Relaxed crystal structures

CoMnTeO6 (P42nm), relaxed in r2SCAN+U:
{"group": "P4_2nm", "cell": {"a": 4.555, "c": 9.031}, "sites": [["Te", "2a", 0, 0, 0], ["Co", "2a", 0, 0, 0.3326], ["Mn", "2a", 0, 0, 0.6632], ["O", "4c", 0.3003, 0.3003, 0.0064], ["O", "4c", 0.3129, 0.3129, 0.3306], ["O", "4c", 0.2988, 0.2988, 0.6584]]}

CoFeReO6 (P42nm), relaxed in r2SCAN+U:
{"group": "P4_2nm", "cell": {"a": 4.635, "c": 8.951}, "sites": [["Re", "2a", 0, 0, 0], ["Co", "2a", 0, 0, 0.334], ["Fe", "2a", 0, 0, 0.6617], ["O", "4c", 0.2861, 0.2861, 0.0026], ["O", "4c", 0.3096, 0.3096, 0.3419], ["O", "4c", 0.3009, 0.3009, 0.6484]]}

CoRhO(PO4) (C2/c), relaxed in r2SCAN:
{"group": "C2/c", "cell": {"a": 7.631, "b": 7.664, "c": 7.282, "beta": 123.47}, "sites": [["Rh", "4a", 0, 0, 0], ["Co", "4d", 0.25, 0.25, 0.5], ["P", "4e", 0, 0.6348, 0.25], ["O", "4e", 0, 0.1288, 0.25], ["O", "8f", 0.8121, 0.5115, 0.1126], ["O", "8f", 0.054, 0.7506, 0.116]]}

CoMoO(PO4) (C2/c), relaxed in r2SCAN:
{"group": "C2/c", "cell": {"a": 7.737, "b": 7.722, "c": 7.391, "beta": 122.31}, "sites": [["Mo", "4a", 0, 0, 0], ["Co", "4d", 0.25, 0.25, 0.5], ["P", "4e", 0, 0.6272, 0.25], ["O", "4e", 0, 0.1242, 0.25], ["O", "8f", 0.8147, 0.5087, 0.1183], ["O", "8f", 0.0442, 0.7429, 0.1105]]}

CoMoO(PO4) (C2/c), relaxed in r2SCAN+U:
{"group": "C2/c", "cell": {"a": 7.862, "b": 7.826, "c": 7.341, "beta": 123.35}, "sites": [["Mo", "4a", 0, 0, 0], ["Co", "4d", 0.25, 0.25, 0.5], ["P", "4e", 0, 0.6269, 0.25], ["O", "4e", 0, 0.1312, 0.25], ["O", "8f", 0.815, 0.5097, 0.1105], ["O", "8f", 0.0487, 0.7421, 0.1144]]}

CoMoO(PO4) (Pnma), relaxed in r2SCAN+U:
{"group": "Pnma", "cell": {"a": 7.552, "b": 6.646, "c": 7.529}, "sites": [["Co", "4a", 0, 0, 0], ["Mo", "4c", 0.3468, 0.25, 0.2255], ["P", "4c", 0.3806, 0.75, 0.1358], ["O", "4c", 0.09, 0.25, 0.1281], ["O", "4c", 0.2144, 0.75, 0.0136], ["O", "4c", 0.5505, 0.75, 0.0303], ["O", "8d", 0.3705, 0.5654, 0.2598]]}

CoMoO(PO4) (Imma), relaxed in r2SCAN+U:
{"group": "Imma", "cell": {"a": 5.431, "b": 5.622, "c": 12.377}, "sites": [["Co", "4c", 0.25, 0.25, 0.25], ["Mo", "4a", 0, 0, 0], ["P", "4e", 0, 0.25, 0.6315], ["O", "4e", 0, 0.25, 0.1258], ["O", "8h", 0, 0.0184, 0.6943], ["O", "8i", 0.2339, 0.25, 0.5577]]}
